Relaxed structures: Pnnm RuP2(101) on C2/c Ba2ZnO3(001)

2 cells of RuP2(101) on 2 of Ba2ZnO3(001), with [010] along [100]; the film is strained by −1.5% and −3.4% in the plane and +0.6% along its normal. The learned potential PET-MAD placed the film on the substrate, for up to three pairs of terminations. DFT then relaxed up to 6 Å on each side of the interface, with the rest of the substrate held and the rest of the film rigid, and the same atoms of each slab alone.

The interface (24 Ba, 36 O, 72 P, 36 Ru and 12 Zn atoms), relaxed in r2SCAN+rVV10:
180
Lattice="5.8028 0 0 0 11.3282 0 0 0 53.76" pbc="T T F"
O 0.705 4.355 6.631
O 3.606 10.02 6.631
Ba 3.178 4.28 6.946
Ba 0.277 9.944 6.946
O 2.915 1.947 7.795
O 0.014 7.611 7.795
Zn 3.253 0.021 7.964
Ba 0.329 2.322 8.006
Zn 0.351 5.685 7.964
Ba 3.23 7.986 8.006
O 4.865 4.572 9.124
O 2.006 5.615 9.09
O 1.963 10.236 9.124
O 4.907 11.279 9.09
Zn 3.605 5.649 10.209
Zn 0.703 11.313 10.209
Ba 3.586 2.306 10.394
Ba 0.684 7.97 10.394
O 0.956 1.919 10.606
O 3.857 7.583 10.606
Ba 0.692 4.479 11.316
Ba 3.593 10.143 11.316
O 3.439 4.546 11.851
O 0.537 10.21 11.851
O 3.748 1.118 12.712
O 0.846 6.782 12.712
Ba 0.7 1.177 13.225
Ba 3.602 6.841 13.225
O 0.402 3.725 13.947
O 3.303 9.389 13.947
Ba 3.605 3.339 14.195
Ba 0.704 9.003 14.195
Zn 0.693 5.641 14.328
Zn 3.594 11.305 14.328
O 2.332 1.077 15.415
O 2.332 5.631 15.415
O 5.234 6.741 15.415
O 5.234 11.295 15.415
Zn 3.972 5.641 16.502
Zn 1.07 11.305 16.502
Ba 1.06 3.339 16.634
Ba 3.961 9.003 16.634
O 4.263 3.725 16.882
O 1.361 9.389 16.882
Ba 3.964 1.177 17.605
Ba 1.063 6.841 17.605
O 0.917 1.118 18.117
O 3.818 6.782 18.117
O 1.226 4.546 18.979
O 4.127 10.21 18.979
Ba 3.938 4.489 19.529
Ba 1.086 10.139 19.5
O 3.769 1.93 20.234
O 0.832 7.618 20.184
Ba 1.014 2.331 20.38
Ba 3.99 7.971 20.411
Zn 3.983 0.019 20.62
Zn 1.038 5.704 20.6
O 5.53 4.65 21.675
O 2.65 5.782 21.745
O 2.7 10.237 21.731
O 5.593 11.275 21.76
Zn 1.496 0.141 22.713
O 1.82 2 22.844
Zn 4.323 5.812 22.915
O 4.75 7.695 22.899
Ba 1.473 7.949 22.904
Ba 4.347 2.335 23.035
Ba 1.448 4.31 23.654
Ba 4.398 9.979 23.776
O 4.026 4.499 24.286
O 1.269 10.339 24.356
P 1.388 10.672 25.968
P 2.832 7.882 26.137
P 2.83 2.193 26.319
P 1.42 5.099 26.448
Ru 3.577 4.346 26.518
Ru 0.756 1.48 26.672
Ru 0.709 7.163 26.724
Ru 3.487 9.952 26.757
P 4.345 0.758 26.86
P 4.334 6.519 26.899
P 5.712 9.298 26.912
P 5.741 3.616 26.958
P 1.423 0.879 28.729
P 2.861 3.712 28.688
P 1.427 6.557 28.759
P 2.817 9.368 28.772
Ru 3.59 0.219 29.173
Ru 0.675 3.051 29.17
Ru 3.593 5.866 29.152
Ru 0.665 8.714 29.177
P 4.324 2.362 29.589
P 5.745 5.192 29.601
P 4.321 8.016 29.599
P 5.738 10.858 29.582
P 1.42 2.292 31.271
P 2.86 5.114 31.266
P 1.42 7.956 31.271
P 2.86 10.778 31.266
Ru 3.589 1.606 31.695
Ru 0.687 4.439 31.695
Ru 3.589 7.27 31.695
Ru 0.687 10.103 31.695
P 5.759 0.918 32.118
P 4.321 3.761 32.125
P 5.759 6.582 32.118
P 4.321 9.425 32.125
P 2.86 0.824 33.795
P 1.42 3.666 33.8
P 2.86 6.488 33.795
P 1.42 9.331 33.8
Ru 0.687 0.149 34.224
Ru 3.589 2.98 34.225
Ru 0.687 5.813 34.224
Ru 3.589 8.644 34.225
P 5.759 2.292 34.648
P 5.759 7.956 34.648
P 4.321 5.135 34.654
P 4.321 10.799 34.654
P 2.86 2.198 36.324
P 1.42 5.04 36.33
P 2.86 7.862 36.324
P 1.42 10.704 36.33
Ru 0.687 1.523 36.754
Ru 3.589 4.354 36.754
Ru 0.687 7.187 36.754
Ru 3.589 10.018 36.754
P 4.321 0.845 37.184
P 5.759 3.666 37.177
P 4.321 6.509 37.184
P 5.759 9.33 37.177
P 1.42 0.75 38.859
P 2.86 3.572 38.853
P 1.42 6.414 38.859
P 2.86 9.236 38.853
Ru 3.589 0.064 39.283
Ru 0.687 2.897 39.283
Ru 3.589 5.728 39.283
Ru 0.687 8.561 39.283
P 4.321 2.219 39.713
P 5.759 5.04 39.706
P 4.321 7.883 39.713
P 5.759 10.704 39.706
P 1.42 2.124 41.388
P 2.86 4.946 41.383
P 1.42 7.788 41.388
P 2.86 10.61 41.383
Ru 3.589 1.438 41.812
Ru 0.687 4.271 41.812
Ru 3.589 7.102 41.812
Ru 0.687 9.935 41.812
P 5.759 0.75 42.235
P 4.321 3.593 42.242
P 5.759 6.414 42.235
P 4.321 9.257 42.242
P 2.851 0.703 43.912
P 1.428 3.54 43.916
P 2.851 6.367 43.912
P 1.428 9.204 43.916
Ru 0.692 0.013 44.311
Ru 3.586 2.843 44.31
Ru 0.692 5.677 44.311
Ru 3.586 8.508 44.31
P 5.759 2.167 44.749
P 5.759 7.832 44.749
P 4.322 4.998 44.751
P 4.322 10.662 44.751
P 2.831 2.189 46.638
P 1.449 5.024 46.642
P 2.831 7.853 46.638
P 1.449 10.688 46.642
Ru 0.63 1.492 46.749
Ru 3.648 4.321 46.749
Ru 0.63 7.156 46.749
Ru 3.648 9.985 46.749
P 4.345 0.752 47.224
P 5.738 3.587 47.237
P 4.345 6.416 47.224
P 5.738 9.251 47.237

The strained slab of Pnnm RuP2(101) alone (72 P and 36 Ru atoms), relaxed in r2SCAN+rVV10:
108
Lattice="5.8028 0 0 0 11.3282 0 0 0 34.56" pbc="T T F"
P 2.852 2.284 6.754
P 1.452 5.117 6.756
P 2.852 7.949 6.754
P 1.452 10.781 6.756
Ru 0.749 1.546 7.192
Ru 3.555 4.378 7.192
Ru 0.749 7.211 7.192
Ru 3.555 10.043 7.192
P 4.345 0.884 7.458
P 5.761 3.717 7.458
P 4.345 6.549 7.458
P 5.761 9.381 7.458
P 1.442 0.941 9.242
P 2.86 3.771 9.241
P 1.442 6.605 9.242
P 2.86 9.435 9.241
Ru 3.608 0.271 9.688
Ru 0.694 3.104 9.687
Ru 3.608 5.935 9.688
Ru 0.694 8.768 9.687
P 4.34 2.42 10.115
P 5.765 5.253 10.113
P 4.34 8.085 10.115
P 5.765 10.917 10.113
P 1.432 2.341 11.791
P 2.872 5.163 11.786
P 1.432 8.005 11.791
P 2.872 10.827 11.786
Ru 3.601 1.655 12.216
Ru 0.698 4.488 12.215
Ru 3.601 7.319 12.216
Ru 0.698 10.152 12.215
P 5.77 0.967 12.639
P 4.333 3.809 12.645
P 5.77 6.631 12.639
P 4.333 9.473 12.645
P 2.872 0.873 14.315
P 1.432 3.715 14.321
P 2.872 6.537 14.315
P 1.432 9.379 14.321
Ru 0.698 0.198 14.745
Ru 3.601 3.029 14.745
Ru 0.698 5.862 14.745
Ru 3.601 8.693 14.745
P 5.77 2.341 15.168
P 4.333 5.183 15.174
P 5.77 8.005 15.168
P 4.333 10.847 15.174
P 2.872 2.247 16.844
P 1.432 5.089 16.85
P 2.872 7.911 16.844
P 1.432 10.753 16.85
Ru 0.698 1.572 17.274
Ru 3.601 4.403 17.274
Ru 0.698 7.236 17.274
Ru 3.601 10.067 17.274
P 4.333 0.893 17.703
P 5.77 3.715 17.697
P 4.333 6.557 17.703
P 5.77 9.379 17.697
P 1.432 0.799 19.379
P 2.872 3.621 19.373
P 1.432 6.463 19.379
P 2.872 9.285 19.373
Ru 3.601 0.113 19.803
Ru 0.698 2.946 19.803
Ru 3.601 5.777 19.803
Ru 0.698 8.61 19.803
P 4.333 2.267 20.233
P 5.77 5.089 20.226
P 4.333 7.931 20.233
P 5.77 10.753 20.226
P 1.432 2.173 21.908
P 2.872 4.995 21.903
P 1.432 7.837 21.908
P 2.872 10.659 21.903
Ru 3.601 1.487 22.332
Ru 0.698 4.32 22.332
Ru 3.601 7.151 22.332
Ru 0.698 9.984 22.332
P 5.77 0.799 22.755
P 4.333 3.641 22.762
P 5.77 6.463 22.755
P 4.333 9.305 22.762
P 2.863 0.752 24.432
P 1.44 3.588 24.436
P 2.863 6.416 24.432
P 1.44 9.252 24.436
Ru 0.703 0.062 24.831
Ru 3.598 2.892 24.83
Ru 0.703 5.726 24.831
Ru 3.598 8.556 24.83
P 5.771 2.216 25.269
P 4.333 5.047 25.271
P 5.771 7.88 25.269
P 4.333 10.711 25.271
P 2.843 2.238 27.158
P 1.461 5.072 27.163
P 2.843 7.902 27.158
P 1.461 10.737 27.163
Ru 0.642 1.54 27.269
Ru 3.659 4.369 27.269
Ru 0.642 7.204 27.269
Ru 3.659 10.033 27.269
P 4.357 0.8 27.744
P 4.357 6.464 27.744
P 5.75 3.636 27.757
P 5.75 9.3 27.757
